Relaxed structures from a DFT study of SiMe3Cl adsorbed on Si(111), with one Cl on each top Si atom

They can include metastable forms and reference structures, such as a clean host or a free molecule. Learned potentials proposed many of the starting structures, and made any amorphous part.

A slab (C3Cl10H18Si55), relaxed in r2SCAN+rVV10 with the first 27 atoms held:
86
Lattice="11.531 0 0 -5.7655 9.9862 0 0 0 32" pbc="T T F"
H 1.921 1.11 5
H 5.765 1.11 5
H 9.609 1.11 5
H 0 4.439 5
H 3.843 4.439 5
H 7.687 4.439 5
H -1.922 7.767 5
H 1.921 7.767 5
H 5.765 7.767 5
Si 1.922 1.11 6.495
Si 5.766 1.11 6.495
Si 9.609 1.11 6.495
Si 0 4.438 6.495
Si 3.844 4.438 6.495
Si 7.687 4.438 6.495
Si -1.922 7.767 6.495
Si 1.922 7.767 6.495
Si 5.766 7.767 6.495
Si 0 0 7.28
Si 3.844 0 7.28
Si 7.687 0 7.28
Si -1.922 3.329 7.28
Si 1.922 3.329 7.28
Si 5.766 3.329 7.28
Si -3.844 6.657 7.28
Si 0 6.657 7.28
Si 3.844 6.657 7.28
Si -0.001 -0.001 9.629
Si 3.844 0 9.629
Si 7.687 0 9.629
Si -1.923 3.329 9.629
Si 1.922 3.329 9.628
Si 5.766 3.329 9.629
Si -3.844 6.656 9.627
Si -0.001 6.658 9.628
Si 3.844 6.658 9.628
Si 0 2.219 10.414
Si 3.844 2.219 10.414
Si 7.688 2.218 10.418
Si -1.922 5.548 10.414
Si 1.922 5.549 10.412
Si 5.766 5.548 10.415
Si -3.843 8.874 10.412
Si 0.001 8.877 10.418
Si 3.844 8.877 10.418
Si -0.002 2.22 12.768
Si 3.845 2.22 12.769
Si 7.687 2.218 12.774
Si -1.922 5.547 12.769
Si 1.922 5.549 12.765
Si 5.766 5.547 12.77
Si -3.844 8.872 12.766
Si 0.001 8.876 12.774
Si 3.842 8.876 12.774
Si 1.922 1.106 13.527
Si 5.764 1.109 13.544
Si 9.611 1.109 13.543
Si 0.001 4.44 13.536
Si 3.843 4.439 13.537
Si 7.688 4.438 13.542
Si -1.921 7.766 13.542
Si 1.922 7.764 13.547
Si 5.765 7.766 13.542
Cl 1.922 1.088 15.592
Cl 5.755 1.117 15.608
Cl 9.62 1.115 15.607
Cl 7.689 4.438 15.604
Cl 0.014 4.455 15.595
Cl 3.832 4.454 15.598
Cl -1.92 7.765 15.604
Cl 1.923 7.754 15.607
Cl 5.767 7.765 15.604
H 0.316 2.377 17.642
H 3.465 2.389 17.672
Cl 1.874 5.182 18.643
C 0.336 2.395 18.732
C 3.423 2.402 18.762
H 0.286 1.362 19.086
H 3.469 1.367 19.113
H -0.561 2.914 19.077
H 4.311 2.923 19.127
Si 1.871 3.227 19.371
C 1.851 3.34 21.228
H 0.962 3.866 21.579
H 2.728 3.875 21.598
H 1.852 2.341 21.672

A slab (C3Cl10H18Si55), relaxed in r2SCAN+rVV10 with the first 27 atoms held:
86
Lattice="11.531 0 0 -5.7655 9.9862 0 0 0 32" pbc="T T F"
H 1.921 1.11 5
H 5.765 1.11 5
H 9.609 1.11 5
H 0 4.439 5
H 3.843 4.439 5
H 7.687 4.439 5
H -1.922 7.767 5
H 1.921 7.767 5
H 5.765 7.767 5
Si 1.922 1.11 6.495
Si 5.766 1.11 6.495
Si 9.609 1.11 6.495
Si 0 4.438 6.495
Si 3.844 4.438 6.495
Si 7.687 4.438 6.495
Si -1.922 7.767 6.495
Si 1.922 7.767 6.495
Si 5.766 7.767 6.495
Si 0 0 7.28
Si 3.844 0 7.28
Si 7.687 0 7.28
Si -1.922 3.329 7.28
Si 1.922 3.329 7.28
Si 5.766 3.329 7.28
Si -3.844 6.657 7.28
Si 0 6.657 7.28
Si 3.844 6.657 7.28
Si 0.001 -0.001 9.629
Si 3.844 0 9.629
Si 7.687 -0.001 9.628
Si -1.921 3.329 9.628
Si 1.923 3.33 9.628
Si 5.766 3.329 9.628
Si -3.844 6.657 9.629
Si 0.001 6.657 9.629
Si 3.843 6.656 9.628
Si 0.002 2.219 10.413
Si 3.844 2.219 10.415
Si 7.689 2.218 10.414
Si -1.921 5.548 10.416
Si 1.922 5.548 10.42
Si 5.766 5.548 10.415
Si -3.843 8.876 10.416
Si 0.001 8.876 10.416
Si 3.845 8.874 10.413
Si 0.004 2.22 12.767
Si 3.845 2.22 12.769
Si 7.687 2.219 12.768
Si -1.921 5.548 12.771
Si 1.924 5.547 12.778
Si 5.765 5.547 12.769
Si -3.843 8.876 12.772
Si 0.001 8.876 12.771
Si 3.845 8.873 12.767
Si 1.925 1.109 13.541
Si 5.766 1.109 13.539
Si 9.613 1.107 13.526
Si 0 4.437 13.544
Si 3.847 4.436 13.548
Si 7.688 4.438 13.539
Si -1.92 7.766 13.543
Si 1.923 7.768 13.544
Si 5.767 7.765 13.542
Cl 1.925 1.112 15.604
Cl 5.76 1.128 15.599
Cl 9.63 1.098 15.592
Cl -0.011 4.429 15.608
Cl 3.856 4.431 15.608
Cl 7.668 4.434 15.599
Cl -1.918 7.765 15.605
Cl 1.924 7.78 15.608
Cl 5.765 7.762 15.604
H 7.736 0.363 17.653
H 9.315 3.109 17.655
C 7.766 0.391 18.742
Cl 6.122 3.114 18.666
C 9.303 3.07 18.745
H -1.303 2.589 19.074
H -2.227 4.096 19.117
H 2.885 9.822 19.068
H 1.118 9.855 19.117
Si 7.824 2.138 19.376
C 7.74 2.184 21.233
H 6.844 1.68 21.599
H 7.722 3.212 21.6
H 8.61 1.685 21.668

A slab (C3Cl10H18Si55), relaxed in r2SCAN+rVV10 with the first 27 atoms held:
86
Lattice="11.531 0 0 -5.7655 9.9862 0 0 0 32" pbc="T T F"
H 1.921 1.11 5
H 5.765 1.11 5
H 9.609 1.11 5
H 0 4.439 5
H 3.843 4.439 5
H 7.687 4.439 5
H -1.922 7.767 5
H 1.921 7.767 5
H 5.765 7.767 5
Si 1.922 1.11 6.495
Si 5.766 1.11 6.495
Si 9.609 1.11 6.495
Si 0 4.438 6.495
Si 3.844 4.438 6.495
Si 7.687 4.438 6.495
Si -1.922 7.767 6.495
Si 1.922 7.767 6.495
Si 5.766 7.767 6.495
Si 0 0 7.28
Si 3.844 0 7.28
Si 7.687 0 7.28
Si -1.922 3.329 7.28
Si 1.922 3.329 7.28
Si 5.766 3.329 7.28
Si -3.844 6.657 7.28
Si 0 6.657 7.28
Si 3.844 6.657 7.28
Si 0 -0.001 9.63
Si 7.688 0 9.63
Si -1.922 3.329 9.63
Si 1.922 3.328 9.628
Si 5.767 3.328 9.628
Si -3.841 6.659 9.627
Si -0.001 6.658 9.629
Si 3.844 6.658 9.628
Si -1.922 9.984 9.629
Si 0 2.218 10.416
Si 3.845 2.217 10.411
Si 7.688 2.218 10.418
Si -1.921 5.547 10.418
Si 1.921 5.548 10.411
Si 5.769 5.549 10.409
Si -3.843 8.876 10.418
Si 0.001 8.876 10.418
Si 3.844 8.876 10.417
Si -0.001 2.218 12.772
Si 3.844 2.216 12.765
Si 7.688 2.22 12.774
Si -1.923 5.547 12.775
Si 1.92 5.549 12.765
Si 5.77 5.55 12.76
Si -3.844 8.874 12.775
Si 0.001 8.876 12.776
Si 3.845 8.875 12.774
Si 1.923 1.109 13.54
Si 5.766 1.11 13.544
Si 9.609 1.108 13.543
Si 0.002 4.437 13.541
Si 3.847 4.439 13.515
Si 7.686 4.438 13.547
Si -1.921 7.766 13.546
Si 1.924 7.765 13.544
Si 5.766 7.763 13.547
Cl 1.928 1.115 15.605
Cl 5.758 1.117 15.607
Cl 9.61 1.107 15.606
Cl 0.011 4.437 15.605
Cl 7.67 4.441 15.607
Cl 3.879 4.456 15.575
Cl 5.762 7.747 15.607
Cl -1.921 7.765 15.608
Cl 1.926 7.753 15.607
H 3.704 2.54 17.712
H 2.149 5.279 17.716
Cl 5.37 5.293 18.693
C 3.707 2.578 18.802
C 2.187 5.263 18.807
H 2.832 2.029 19.16
H 4.6 2.056 19.154
H 1.267 4.796 19.169
H 2.202 6.296 19.158
Si 3.671 4.329 19.427
C 3.774 4.384 21.282
H 4.672 3.879 21.641
H 3.799 5.413 21.644
H 2.907 3.889 21.728

A slab (C3Cl10H18Si55), relaxed in r2SCAN+rVV10 with the first 27 atoms held:
86
Lattice="11.531 0 0 -5.7655 9.9862 0 0 0 32" pbc="T T F"
H 1.921 1.11 5
H 5.765 1.11 5
H 9.609 1.11 5
H 0 4.439 5
H 3.843 4.439 5
H 7.687 4.439 5
H -1.922 7.767 5
H 1.921 7.767 5
H 5.765 7.767 5
Si 1.922 1.11 6.495
Si 5.766 1.11 6.495
Si 9.609 1.11 6.495
Si 0 4.438 6.495
Si 3.844 4.438 6.495
Si 7.687 4.438 6.495
Si -1.922 7.767 6.495
Si 1.922 7.767 6.495
Si 5.766 7.767 6.495
Si 0 0 7.28
Si 3.844 0 7.28
Si 7.687 0 7.28
Si -1.922 3.329 7.28
Si 1.922 3.329 7.28
Si 5.766 3.329 7.28
Si -3.844 6.657 7.28
Si 0 6.657 7.28
Si 3.844 6.657 7.28
Si 0.001 0 9.629
Si 7.688 0 9.629
Si -1.921 3.329 9.629
Si 1.922 3.328 9.628
Si 5.767 3.328 9.628
Si -3.842 6.658 9.629
Si -0.001 6.659 9.628
Si 3.844 6.658 9.628
Si -1.921 9.984 9.628
Si 0.001 2.219 10.417
Si 3.845 2.216 10.41
Si 7.689 2.219 10.416
Si -1.921 5.547 10.418
Si 1.92 5.549 10.41
Si 5.768 5.548 10.412
Si -3.843 8.876 10.418
Si 0.002 8.877 10.418
Si 3.845 8.877 10.416
Si 0.002 2.22 12.773
Si 3.844 2.215 12.762
Si 7.689 2.219 12.772
Si -1.918 5.547 12.775
Si 1.919 5.549 12.762
Si 5.769 5.549 12.766
Si -3.841 8.879 12.774
Si 0.002 8.877 12.775
Si 3.845 8.877 12.772
Si 1.924 1.112 13.547
Si 5.766 1.112 13.542
Si 9.612 1.11 13.543
Si 0.004 4.437 13.547
Si 3.843 4.437 13.516
Si 7.689 4.438 13.54
Si -1.92 7.767 13.544
Si 1.925 7.764 13.542
Si 5.768 7.766 13.539
Cl 1.933 1.125 15.607
Cl 5.763 1.121 15.606
Cl 9.613 1.109 15.605
Cl 0.02 4.437 15.607
Cl 3.811 4.418 15.575
Cl 7.682 4.438 15.605
Cl -1.918 7.767 15.606
Cl 1.932 7.755 15.606
Cl 5.767 7.76 15.604
H 5.545 3.61 17.728
H 3.998 6.348 17.707
Cl 2.321 3.602 18.709
C 5.506 3.632 18.819
C 3.986 6.317 18.797
H 3.09 6.838 19.139
H 5.491 2.6 19.176
H 6.427 4.101 19.178
H 4.858 6.87 19.159
Si 4.023 4.57 19.434
C 3.922 4.528 21.29
H 3.027 5.04 21.647
H 3.894 3.502 21.66
H 4.793 5.022 21.73
